Relaxed structures from a DFT study of CH2C(O)CHCO adsorbed on Ru(10-11)

They can include metastable forms and reference structures, such as a clean host or a free molecule. Learned potentials proposed many of the starting structures, and made any amorphous part.

A slab (C4H3O2Ru56), relaxed in rev-vdW-DF2 with the first 28 atoms held:
65
Lattice="9.7555 0 0 -4.8777 9.4871 0 0 0 22.5" pbc="T T F"
Ru 3.493 0 6
Ru 8.371 1.355 6
Ru 3.493 2.711 6
Ru -1.385 4.066 6
Ru 3.493 5.421 6
Ru -1.385 6.777 6
Ru 3.493 8.132 6
Ru 0.866 0 6.343
Ru 5.743 1.355 6.343
Ru 0.866 2.711 6.343
Ru 5.744 4.066 6.343
Ru 0.866 5.421 6.343
Ru 5.744 6.777 6.343
Ru 0.866 8.132 6.343
Ru 7.241 0 8.058
Ru 2.363 1.355 8.058
Ru 7.241 2.711 8.058
Ru 2.363 4.066 8.058
Ru -2.515 5.421 8.058
Ru 2.363 6.777 8.058
Ru -2.515 8.132 8.058
Ru 4.614 0 8.401
Ru -0.264 1.355 8.401
Ru 4.614 2.711 8.401
Ru -0.264 4.066 8.401
Ru 4.614 5.421 8.401
Ru -0.264 6.777 8.401
Ru 4.614 8.132 8.401
Ru 6.097 1.361 10.148
Ru 6.101 6.794 10.123
Ru -3.645 9.483 10.13
Ru 1.227 2.717 10.152
Ru 6.098 4.069 10.157
Ru 1.212 5.431 10.151
Ru 1.22 8.143 10.165
Ru 8.349 0.009 10.465
Ru 3.49 1.355 10.491
Ru 8.345 2.72 10.47
Ru 3.483 4.055 10.494
Ru -1.415 5.425 10.496
Ru 3.462 6.775 10.469
Ru -1.414 8.133 10.478
Ru 0.12 1.352 12.12
Ru 0.136 4.063 12.129
Ru 5.03 5.444 12.131
Ru 5.025 8.15 12.128
Ru 5.006 2.736 12.222
Ru 0.151 6.776 12.176
Ru 0.153 9.481 12.199
Ru 7.291 1.354 12.42
Ru 7.251 4.066 12.423
Ru 2.361 5.423 12.408
Ru 2.424 8.121 12.43
Ru 2.325 2.81 12.474
Ru -2.581 6.747 12.501
Ru -2.542 9.454 12.581
C -1.089 8.567 13.723
O -1.036 7.239 13.919
O 2.855 1.523 13.995
C 4.199 1.403 14.221
C 4.654 0.033 14.361
C 4.98 2.584 14.427
H 4.443 3.46 14.8
H 5.96 2.426 14.891
H 0.584 9.248 15.047

A slab (C4H3O2Ru56), relaxed in rev-vdW-DF2 with the first 28 atoms held:
65
Lattice="9.7555 0 0 -4.8777 9.4871 0 0 0 22.5" pbc="T T F"
Ru 3.493 0 6
Ru 8.371 1.355 6
Ru 3.493 2.711 6
Ru -1.385 4.066 6
Ru 3.493 5.421 6
Ru -1.385 6.777 6
Ru 3.493 8.132 6
Ru 0.866 0 6.343
Ru 5.743 1.355 6.343
Ru 0.866 2.711 6.343
Ru 5.744 4.066 6.343
Ru 0.866 5.421 6.343
Ru 5.744 6.777 6.343
Ru 0.866 8.132 6.343
Ru 7.241 0 8.058
Ru 2.363 1.355 8.058
Ru 7.241 2.711 8.058
Ru 2.363 4.066 8.058
Ru -2.515 5.421 8.058
Ru 2.363 6.777 8.058
Ru -2.515 8.132 8.058
Ru 4.614 0 8.401
Ru -0.264 1.355 8.401
Ru 4.614 2.711 8.401
Ru -0.264 4.066 8.401
Ru 4.614 5.421 8.401
Ru -0.264 6.777 8.401
Ru 4.614 8.132 8.401
Ru 1.215 0.003 10.148
Ru 6.099 1.36 10.143
Ru 6.114 4.077 10.139
Ru 1.225 2.73 10.162
Ru 1.24 5.421 10.165
Ru 6.114 6.78 10.155
Ru 1.233 8.153 10.171
Ru 3.49 4.038 10.427
Ru 8.351 0.014 10.482
Ru 3.463 1.361 10.486
Ru -1.4 2.733 10.492
Ru -1.377 5.424 10.479
Ru 3.46 6.794 10.486
Ru -1.39 8.124 10.492
Ru 5.003 0.04 12.136
Ru 0.146 1.344 12.134
Ru 5.011 2.729 12.121
Ru 4.962 5.41 12.119
Ru 5.039 8.135 12.132
Ru 0.118 4.034 12.217
Ru 0.111 6.812 12.155
Ru 2.347 0.006 12.416
Ru 7.21 1.377 12.406
Ru 2.385 2.709 12.434
Ru 7.182 4.01 12.476
Ru 2.403 5.428 12.5
Ru -2.542 6.824 12.497
Ru 2.432 8.219 12.505
O -1.968 5.361 13.989
C 1.535 6.559 13.997
C -0.608 5.233 14.135
C 0.129 6.479 14.301
C -0.049 3.937 14.382
O 2.239 7.569 14.444
H -0.758 3.157 14.673
H 0.908 3.914 14.91
H -0.332 7.265 14.911

A slab (C4H3O2Ru56), relaxed in rev-vdW-DF2 with the first 28 atoms held:
65
Lattice="9.7555 0 0 -4.8777 9.4871 0 0 0 22.5" pbc="T T F"
Ru 3.493 0 6
Ru 8.371 1.355 6
Ru 3.493 2.711 6
Ru -1.385 4.066 6
Ru 3.493 5.421 6
Ru -1.385 6.777 6
Ru 3.493 8.132 6
Ru 0.866 0 6.343
Ru 5.743 1.355 6.343
Ru 0.866 2.711 6.343
Ru 5.744 4.066 6.343
Ru 0.866 5.421 6.343
Ru 5.744 6.777 6.343
Ru 0.866 8.132 6.343
Ru 7.241 0 8.058
Ru 2.363 1.355 8.058
Ru 7.241 2.711 8.058
Ru 2.363 4.066 8.058
Ru -2.515 5.421 8.058
Ru 2.363 6.777 8.058
Ru -2.515 8.132 8.058
Ru 4.614 0 8.401
Ru -0.264 1.355 8.401
Ru 4.614 2.711 8.401
Ru -0.264 4.066 8.401
Ru 4.614 5.421 8.401
Ru -0.264 6.777 8.401
Ru 4.614 8.132 8.401
Ru 6.114 1.361 10.147
Ru 1.226 5.436 10.12
Ru 6.093 6.781 10.144
Ru 1.221 8.141 10.143
Ru 1.23 0.001 10.164
Ru 1.227 2.728 10.175
Ru 6.121 4.072 10.158
Ru 8.374 0.022 10.492
Ru 3.445 1.357 10.49
Ru -1.38 2.711 10.484
Ru 3.465 4.077 10.472
Ru -1.393 5.415 10.496
Ru 3.47 6.782 10.48
Ru -1.41 8.133 10.484
Ru 5.033 0.007 12.126
Ru 5.023 2.72 12.111
Ru 4.997 5.419 12.132
Ru 0.12 6.799 12.147
Ru 5.001 8.11 12.131
Ru 0.125 1.324 12.192
Ru 0.115 4.043 12.242
Ru 2.325 5.451 12.404
Ru -2.545 6.768 12.413
Ru 2.339 8.125 12.419
Ru 7.193 1.303 12.484
Ru 2.483 2.763 12.484
Ru 7.212 4.17 12.497
Ru -2.448 9.435 12.525
C -0.543 2.756 13.714
O 7.847 2.769 13.894
C 0.121 1.655 14.357
C 1.57 1.534 14.487
O 2.313 2.624 14.468
C 2.18 0.242 14.678
H 9.261 0.944 14.919
H 3.186 0.265 15.111
H -3.352 8.947 15.076

A slab (C4H3O2Ru56), relaxed in rev-vdW-DF2 with the first 28 atoms held:
65
Lattice="9.7555 0 0 -4.8777 9.4871 0 0 0 22.5" pbc="T T F"
Ru 3.493 0 6
Ru 8.371 1.355 6
Ru 3.493 2.711 6
Ru -1.385 4.066 6
Ru 3.493 5.421 6
Ru -1.385 6.777 6
Ru 3.493 8.132 6
Ru 0.866 0 6.343
Ru 5.743 1.355 6.343
Ru 0.866 2.711 6.343
Ru 5.744 4.066 6.343
Ru 0.866 5.421 6.343
Ru 5.744 6.777 6.343
Ru 0.866 8.132 6.343
Ru 7.241 0 8.058
Ru 2.363 1.355 8.058
Ru 7.241 2.711 8.058
Ru 2.363 4.066 8.058
Ru -2.515 5.421 8.058
Ru 2.363 6.777 8.058
Ru -2.515 8.132 8.058
Ru 4.614 0 8.401
Ru -0.264 1.355 8.401
Ru 4.614 2.711 8.401
Ru -0.264 4.066 8.401
Ru 4.614 5.421 8.401
Ru -0.264 6.777 8.401
Ru 4.614 8.132 8.401
Ru 6.093 1.363 10.146
Ru 6.106 4.074 10.142
Ru 1.216 8.132 10.147
Ru 1.222 2.731 10.156
Ru 1.241 5.428 10.159
Ru 6.087 6.785 10.163
Ru -3.658 9.484 10.156
Ru 3.498 4.042 10.442
Ru 3.466 1.352 10.487
Ru 8.343 2.721 10.474
Ru -1.386 5.451 10.506
Ru 3.464 6.797 10.481
Ru -1.387 8.123 10.493
Ru 3.491 9.478 10.486
Ru 5.003 0.04 12.145
Ru 0.127 1.378 12.132
Ru 5.003 2.712 12.132
Ru 0.143 4.052 12.149
Ru 4.996 5.397 12.133
Ru 0.075 6.79 12.219
Ru 5.02 8.14 12.213
Ru 2.373 0.045 12.418
Ru 7.214 1.383 12.406
Ru 2.341 2.715 12.425
Ru 7.237 4.049 12.414
Ru -2.522 6.757 12.427
Ru 2.372 8.213 12.464
Ru 2.311 5.4 12.595
O 3.961 5.767 13.915
C 1.525 6.693 14.019
C 3.901 7.087 14.248
O 0.27 6.758 14.315
C 5.136 7.807 14.388
C 2.564 7.554 14.544
H 5.989 7.191 14.713
H 5.076 8.771 14.902
H 2.37 8.322 15.299

A slab (C4H3O2Ru56), relaxed in rev-vdW-DF2 with the first 28 atoms held:
65
Lattice="9.7555 0 0 -4.8777 9.4871 0 0 0 22.5" pbc="T T F"
Ru 3.493 0 6
Ru 8.371 1.355 6
Ru 3.493 2.711 6
Ru -1.385 4.066 6
Ru 3.493 5.421 6
Ru -1.385 6.777 6
Ru 3.493 8.132 6
Ru 0.866 0 6.343
Ru 5.743 1.355 6.343
Ru 0.866 2.711 6.343
Ru 5.744 4.066 6.343
Ru 0.866 5.421 6.343
Ru 5.744 6.777 6.343
Ru 0.866 8.132 6.343
Ru 7.241 0 8.058
Ru 2.363 1.355 8.058
Ru 7.241 2.711 8.058
Ru 2.363 4.066 8.058
Ru -2.515 5.421 8.058
Ru 2.363 6.777 8.058
Ru -2.515 8.132 8.058
Ru 4.614 0 8.401
Ru -0.264 1.355 8.401
Ru 4.614 2.711 8.401
Ru -0.264 4.066 8.401
Ru 4.614 5.421 8.401
Ru -0.264 6.777 8.401
Ru 4.614 8.132 8.401
Ru 1.228 0.006 10.142
Ru 1.222 2.722 10.118
Ru 1.225 5.42 10.117
Ru 6.112 6.793 10.125
Ru 1.215 8.132 10.124
Ru 6.095 1.36 10.161
Ru 6.093 4.084 10.177
Ru 3.472 1.368 10.487
Ru 8.348 2.706 10.469
Ru 3.47 4.084 10.493
Ru -1.412 5.426 10.465
Ru 3.461 6.768 10.535
Ru -1.391 8.15 10.471
Ru 3.469 9.461 10.501
Ru 0.166 1.35 12.125
Ru 0.132 4.069 12.129
Ru 0.136 6.779 12.126
Ru 0.158 9.471 12.137
Ru 5.016 2.697 12.178
Ru 5.015 8.175 12.181
Ru 7.243 1.378 12.419
Ru 7.304 4.053 12.439
Ru 5.042 5.374 12.35
Ru -2.47 6.779 12.413
Ru -2.499 9.468 12.416
Ru 2.299 2.681 12.499
Ru 2.333 5.419 12.49
Ru 2.351 8.185 12.552
C 3.832 4.493 13.748
O 3.796 3.157 13.932
O 4.766 6.938 13.852
C 3.504 6.805 14.35
C 3.1 5.435 14.555
C 2.775 7.99 14.688
H 3.379 8.853 14.983
H 2.403 5.145 15.345
H 1.857 7.843 15.264
